Relaxed structures: amorphous SiO2/HfO2 with an oxide layer of 50% Nb and 50% Pm

Each slab has the added oxide between SiO2 below and HfO2 above. Learned potentials melted, quenched and relaxed it. DFT then relaxed only its middle, for up to 12 steps.

A slab (Hf24Nb4O112Pm4Si24), relaxed in r2SCAN:
168
Lattice="10.5 0 0 0 10.5 0 0 0 30" pbc="T T F"
O 8.124 0.929 5.378
O 7.974 6.078 5.522
O 0.269 1.223 5.65
O 9.106 3.44 5.578
O 7.489 8.835 5.595
O 5.513 0.102 5.691
Si 9.298 1.867 6.016
Si 7.098 10.354 6.039
O 2.879 0.58 6.19
O 4.642 2.486 6.282
Si 8.251 4.642 6.3
O 5.643 7.14 6.315
Si 7.268 7.373 6.275
O 6.774 4.021 6.5
O 4.247 4.987 6.537
O 1.047 9.253 6.454
Si 1.318 0.357 6.57
Si 4.408 0.924 6.574
O 2.831 7.26 6.634
Si 5.257 3.793 6.969
Si 4.265 6.544 6.957
Si 1.547 7.996 7.361
O 9.171 1.807 7.636
O 0.276 7.023 7.643
O 7.22 0.104 7.651
O 9.016 5.047 7.689
O 8.074 7.434 7.709
O 1.049 0.831 8.107
O 4.71 0.629 8.164
Si 9.333 6.546 8.263
O 5.75 8.758 8.468
O 5.366 3.629 8.582
O 4.401 6.579 8.579
Si 6.03 10.327 8.705
Si 10.263 1.562 8.788
O 2.059 8.61 8.768
O 2.837 3.448 9.141
O 0.22 2.993 9.379
Si 4.984 7.727 9.552
Si 4.326 3.597 9.789
O 9.276 6.586 9.887
O 9.8 0.53 9.97
Si 2.559 9.245 10.149
Si 1.57 3.361 10.209
O 3.355 0.141 10.272
O 6.125 0.179 10.255
O 3.761 8.216 10.547
O 4.69 2.321 10.686
O 6.052 7.341 10.685
Si 4.722 0.76 10.874
O 1.461 4.843 10.895
O 4.564 4.778 10.877
O 1.238 9.397 11.045
Si 10.257 10.058 11.19
O 1.803 2.246 11.337
O 9.263 8.787 11.305
Si 9.184 7.165 11.416
O 10.366 6.505 12.312
O 7.842 6.838 12.295
Si 6.258 7.19 12.282
O 4.858 0.473 12.443
Si 4.691 4.568 12.508
O 10.249 0.387 12.589
Nb 1.301 5.267 12.776
O 3.158 4.272 13.027
O 5.344 6.017 12.989
O 5.628 3.433 13.086
Pm 2.282 2.032 13.427
O 5.824 8.382 13.352
O 2.465 10.013 13.512
O 7.758 0.064 13.648
O 0.593 3.764 13.611
Si 9.294 0.401 13.933
Nb 4.225 9.849 13.911
O 2.015 6.462 13.96
Pm 6.723 1.936 14.274
O 9.227 1.956 14.493
O 4.326 0.909 14.943
O 10.073 9.95 15.037
Pm 1.47 8.324 15.101
O 3.834 8.443 15.073
Hf 5.8 7.53 15.394
O 1.24 1.546 15.625
Hf 10.489 3.296 15.615
O 7.466 6.58 15.714
O 9.533 5.014 15.807
O 1.795 4.061 16.082
O 6.737 1.392 16.402
O 6.122 9.257 16.373
O 4.763 6.398 16.518
Si 8.498 5.846 16.713
Hf 3.122 5.295 16.815
Hf 10.391 0.377 16.911
O 4.577 3.692 16.933
O 1.63 9.753 16.86
Pm 3.186 1.078 16.996
Si 6.995 10.474 17.043
O 2.076 7.11 17.105
O 9.552 2.313 17.191
O 8.528 10.008 17.306
O 9.31 7.059 17.515
O 7.86 4.818 17.817
O 3.675 9.765 18.28
O 1.136 1.376 18.476
O 6.427 0.1 18.591
Hf 2.055 8.508 18.638
O 3.054 4.701 18.741
O 0.009 9.43 18.68
Hf 5.086 3.547 18.819
O 7.008 7.97 18.778
Hf 8.707 3.306 18.904
O 0.246 4.036 18.9
Nb 8.815 8.268 18.92
O 3.634 2.198 19.058
Hf 5.261 8.929 19.136
O 6.757 2.575 19.447
Nb 1.826 2.932 19.462
O 3.926 7.504 19.476
O 1.494 6.832 19.826
O 9.053 1.538 19.88
O 9.263 7.114 20.233
Hf 0.238 0.317 20.339
Hf 7.215 0.719 20.386
Hf 10.498 5.555 20.383
Hf 3.323 5.886 20.409
O 4.944 4.643 20.517
O 1.689 9.523 20.637
O 8.671 9.712 20.62
O 8.907 4.304 20.68
O 5.571 9.8 20.808
O 1.43 1.943 20.897
O 1.791 4.467 20.871
O 0.014 0.396 22.445
O 3.514 0.403 22.442
O 7.014 0.403 22.444
O 0.018 5.646 22.449
O 3.515 5.654 22.447
O 7.013 5.655 22.449
O 0.016 3.12 22.64
O 3.515 3.128 22.643
O 7.018 3.129 22.637
O 0.014 8.37 22.631
O 3.515 8.377 22.644
O 7.014 8.377 22.643
Hf 1.765 4.241 22.932
Hf 5.266 4.246 22.928
Hf 8.768 4.244 22.931
Hf 1.763 9.49 22.924
Hf 5.264 9.493 22.93
Hf 8.765 9.492 22.925
Hf 0.014 1.652 24.03
Hf 3.514 1.655 24.028
Hf 7.015 1.659 24.026
Hf 0.015 6.907 24.029
Hf 3.514 6.905 24.033
Hf 7.014 6.909 24.034
O 1.763 0.36 24.396
O 5.262 0.365 24.399
O 8.764 0.362 24.397
O 1.767 5.613 24.403
O 5.263 5.614 24.402
O 8.765 5.615 24.402
O 1.763 2.802 24.46
O 5.267 2.805 24.452
O 8.765 2.804 24.457
O 1.759 8.055 24.455
O 5.265 8.056 24.461
O 8.768 8.057 24.453

A slab (Hf24Nb4O112Pm4Si24), relaxed in r2SCAN:
168
Lattice="10.5 0 0 0 10.5 0 0 0 30" pbc="T T F"
O 4.651 5.591 5.435
O 7.371 4.934 5.463
O 6.246 7.569 5.65
O 1.428 1.684 5.711
O 9.384 2.866 5.705
O 2.756 3.813 5.671
O 9.777 0.232 5.975
Si 6.162 5.963 5.952
O 4.251 1.66 6.137
Si 10.389 1.69 6.279
O 6.855 2.518 6.315
Si 8.045 3.649 6.292
Si 3.29 5.213 6.254
O 2.093 6.323 6.266
O 6.211 10.37 6.276
Si 2.782 2.344 6.359
O 8.3 8.687 6.423
O 0.492 8.458 6.613
Si 6.706 8.83 6.596
Si 5.757 1.38 6.75
Si 9.676 9.382 6.859
Si 1.117 7.121 7.305
O 6.214 5.723 7.558
O 8.59 4.231 7.732
O 3.717 4.89 7.784
O 10.267 6.33 7.791
O 10.495 1.789 7.911
O 2.528 2.356 7.978
O 6.161 8.542 8.093
O 5.701 1.542 8.363
O 9.468 9.701 8.429
O 0.676 4.146 8.595
Si 9.78 4.975 8.557
Si 5.046 5.304 8.59
O 2.06 7.514 8.576
Si 1.121 2.605 8.752
O 5.609 4.035 9.419
O 4.776 6.654 9.447
Si 5.657 8.022 9.539
Si 5.71 2.444 9.699
Si 9.846 9.741 9.981
O 9.29 5.213 10.067
Si 1.664 7.954 10.105
O 0.913 9.402 10.056
O 4.862 9.25 10.249
O 1.205 2.167 10.299
O 7.059 2.065 10.531
O 9.309 0.657 10.577
O 4.464 2.061 10.615
O 6.848 7.653 10.561
O 0.849 6.699 10.67
O 9.165 8.605 10.907
Si 10.349 5.597 11.246
O 2.78 8.229 11.216
Si 7.91 0.969 11.338
Si 7.707 8.525 11.609
Si 3.997 9.234 11.626
O 0.664 4.295 11.722
O 7.157 10.069 11.659
Si 1.182 2.786 11.807
O 3.397 0.239 12.018
Si 3.946 1.794 12.111
O 2.679 2.772 12.404
O 9.583 6.17 12.495
O 8.25 1.634 12.798
O 0.314 1.925 12.849
O 7.746 7.826 13.059
O 4.464 8.724 13.052
O 4.996 2.199 13.265
O 7.274 5.139 13.36
Si 8.299 6.335 13.457
Si 9.608 1.349 13.754
O 9.873 10.264 13.978
Pm 7.035 3.182 14.29
Pm 2.722 9.364 14.334
O 2.868 0.952 14.938
O 9.02 6.284 14.924
O 9.193 2.183 15.069
O 5.009 4.425 15.144
O 0.754 7.912 15.162
Hf 4.027 2.458 15.277
O 0.758 4.572 15.663
Nb 9.944 9.301 15.738
O 5.784 1.841 15.781
O 6.584 7.084 15.926
Nb 10.492 6.125 16.084
O 3.68 8.291 16.056
O 8.07 9.577 16.124
O 0.367 0.088 16.534
Nb 5.746 5.571 16.463
O 7.141 4.345 16.847
O 3.11 3.04 16.971
Pm 0.505 2.462 17.122
O 9.563 7.802 17.061
Pm 7.083 0.843 17.238
O 4.04 5.891 17.468
O 1.481 6.646 17.573
Nb 3.066 7.772 17.645
Hf 7.572 8.078 17.602
O 9.606 5.15 17.71
O 6.035 9.369 17.885
O 9.029 1.803 18.098
O 2.134 9.291 18.176
O 6.449 6.394 18.336
Hf 3.448 4.21 18.561
O 1.421 4.184 18.797
O 5.306 1.149 18.866
O 5.446 4.089 18.935
Hf 7.67 4.782 18.88
O 8.426 9.579 18.929
O 1.35 1.409 19.206
Hf 0.193 6.23 19.191
O 4.209 8.02 19.219
O 8.7 6.782 19.367
Hf 5.347 9.748 19.747
O 7.437 2.959 19.861
Hf 1.57 10.082 19.885
Hf 8.777 1.372 20.038
O 0.353 8.093 19.994
O 3.462 2.919 20.206
Hf 5.308 6.525 20.187
Hf 5.473 2.456 20.282
O 6.601 8.258 20.444
O 3.569 5.567 20.485
Hf 8.85 8.487 20.494
O 10.053 2.665 20.645
Hf 1.357 3.185 20.56
O 3.449 10.296 20.642
O 6.866 0.468 20.719
O 6.871 5.38 20.719
O 10.154 10.387 20.745
O 0.156 5.123 20.76
O 5.153 1.549 22.317
O 1.659 1.551 22.323
O 8.662 1.552 22.315
O 1.659 6.799 22.319
O 5.156 6.8 22.319
O 8.66 6.803 22.317
O 1.657 4.277 22.513
O 5.154 4.279 22.508
O 8.656 4.28 22.509
O 1.659 9.526 22.511
O 5.155 9.528 22.515
O 8.659 9.532 22.511
Hf 3.406 0.147 22.808
Hf 6.907 0.146 22.802
Hf 10.41 0.148 22.803
Hf 3.405 5.398 22.804
Hf 6.905 5.397 22.802
Hf 10.406 5.397 22.802
Hf 1.656 2.813 23.904
Hf 5.155 2.812 23.898
Hf 8.656 2.811 23.897
Hf 1.657 8.062 23.902
Hf 5.157 8.061 23.903
Hf 8.658 8.064 23.899
O 3.408 1.524 24.277
O 6.908 1.522 24.268
O 10.407 1.523 24.274
O 3.406 3.965 24.33
O 6.904 3.962 24.324
O 10.404 3.964 24.328
O 3.406 6.772 24.274
O 6.908 6.773 24.271
O 10.407 6.774 24.271
O 3.405 9.214 24.335
O 6.907 9.213 24.328
O 10.407 9.215 24.328

A slab (Hf24Nb4O112Pm4Si24), relaxed in r2SCAN:
168
Lattice="10.5 0 0 0 10.5 0 0 0 30" pbc="T T F"
O 0.847 8.879 5.289
O 0.932 1.259 5.505
O 0.265 6.257 5.616
O 2.784 7.264 5.631
Si 1.23 7.497 6.059
Si 0.783 10.255 6.14
O 1.045 3.868 6.21
O 5.348 8.243 6.241
O 8.918 4.305 6.278
O 4.71 5.647 6.369
Si 10.377 4.962 6.523
Si 4.135 7.156 6.488
Si 1.398 2.364 6.634
O 9.794 10.191 6.737
O 8.168 1.87 6.86
O 2.973 2.084 6.935
O 4.761 0.127 7.026
O 6.418 3.913 7.056
Si 7.937 3.423 7.233
O 7.31 9.97 7.241
O 2.071 10.156 7.159
Si 5.804 9.42 7.31
Si 8.584 0.428 7.484
Si 3.33 0.616 7.565
Si 5.347 4.935 7.685
O 1.03 7.616 7.689
O 0.608 2.029 8.015
O 3.703 7.353 8.047
O 10.328 5.417 8.085
O 4.253 4.157 8.594
O 5.888 6.121 8.707
O 8.192 3.64 8.807
O 5.713 8.797 8.813
Si 0.256 6.779 8.854
O 9.165 0.664 9.005
Si 4.938 7.411 9.104
O 3.46 0.611 9.172
Si 10.431 1.596 9.422
O 9.441 7.531 9.47
Si 3.918 3.69 10.116
O 1.307 6.584 10.059
O 2.498 2.836 10.223
O 1.018 0.76 10.323
Si 2.579 1.187 10.379
O 9.975 2.853 10.379
Si 8.332 3.215 10.38
O 4.412 7.507 10.59
O 7.726 1.765 10.816
O 4.973 2.724 10.892
O 3.513 5.013 10.905
O 8.279 9.458 10.903
Si 9.016 7.985 10.996
O 7.691 4.39 11.272
O 5.827 0.215 11.362
Si 7.447 0.266 11.424
Si 4.059 6.342 11.648
O 7.921 6.971 11.622
Si 1.111 6.732 11.685
O 3.31 0.935 11.793
O 10.455 7.933 11.832
Si 4.904 1.434 11.979
Si 7.172 5.651 12.243
O 5.526 5.932 12.228
O 0.512 5.378 12.255
O 2.66 6.927 12.337
Pm 1.32 3.447 12.637
O 7.888 0.32 12.99
O 9.828 2.576 13.196
O 3.555 4.074 13.41
O 5.267 1.742 13.489
O 7.52 5.345 13.758
Nb 9.123 1.177 14.086
O 1.657 1.905 14.605
O 10.292 10.219 14.564
O 1.494 4.815 14.892
Nb 3.385 4.565 15.1
O 5.663 8.835 15.075
O 8.083 1.731 15.426
O 4.24 6.122 15.464
Pm 5.716 1.494 15.687
O 1.214 8.108 15.808
O 8.477 8.594 15.837
Pm 7.571 5.301 15.937
O 3.523 0.205 16.067
Si 6.863 8.719 16.139
Nb 10.342 9.171 16.118
Nb 2.26 1.544 16.233
O 3.7 2.953 16.16
O 9.762 5.461 16.232
Pm 3.826 8.271 16.3
Si 0.739 4.937 16.36
O 6.396 3.489 16.743
O 0.819 0.186 16.899
O 0.951 3.387 16.938
O 6.541 7.252 16.877
O 6.598 10.137 16.954
O 1.793 5.869 17.249
O 10.221 8.668 18.368
O 2.296 1.595 18.49
O 7.633 5.229 18.523
O 4.888 8.528 18.542
O 2.269 8.685 18.544
O 5.043 1.62 18.571
O 7.521 1.645 18.683
Hf 6.378 3.42 18.736
O 5.064 5.197 18.679
Hf 1.03 6.976 18.796
O 10.277 1.585 18.877
O 0.017 5.102 18.892
O 7.483 8.657 18.855
Hf 0.929 3.232 18.98
Hf 6.41 6.901 18.961
Hf 1.087 10.395 18.991
Hf 6.439 10.44 18.984
O 2.61 3.555 20.041
O 2.588 6.695 20.037
Hf 3.756 1.659 20.081
Hf 3.684 8.631 20.128
Hf 3.884 5.131 20.248
Hf 8.949 5.156 20.19
Hf 8.949 8.645 20.217
Hf 8.834 1.7 20.251
O 7.795 3.48 20.342
O 2.6 10.427 20.37
O 7.834 6.849 20.487
O 7.843 10.424 20.522
O 5.092 3.349 20.608
O 10.383 7.03 20.566
O 10.39 10.217 20.637
O 5.078 10.351 20.579
O 10.303 3.362 20.712
O 5.088 6.94 20.656
O 3.953 1.641 22.31
O 9.201 1.639 22.306
O 3.948 5.133 22.312
O 9.198 5.133 22.314
O 3.952 8.632 22.313
O 9.2 8.63 22.312
O 1.226 1.636 22.507
O 6.477 1.635 22.502
O 1.224 5.135 22.515
O 6.475 5.133 22.509
O 1.226 8.632 22.51
O 6.476 8.633 22.507
Hf 0.111 3.384 22.799
Hf 5.36 3.384 22.795
Hf 0.111 6.884 22.802
Hf 5.361 6.882 22.796
Hf 0.114 10.384 22.794
Hf 5.364 10.385 22.796
Hf 2.698 1.635 23.894
Hf 7.948 1.635 23.891
Hf 2.697 5.133 23.899
Hf 7.946 5.133 23.897
Hf 2.697 8.633 23.897
Hf 7.946 8.632 23.895
O 1.548 3.382 24.326
O 3.989 3.384 24.268
O 6.799 3.383 24.32
O 9.24 3.383 24.271
O 1.548 6.886 24.33
O 3.988 6.883 24.267
O 6.798 6.884 24.323
O 9.238 6.884 24.272
O 1.551 10.385 24.32
O 3.991 10.386 24.266
O 6.801 10.386 24.32
O 9.24 10.387 24.261
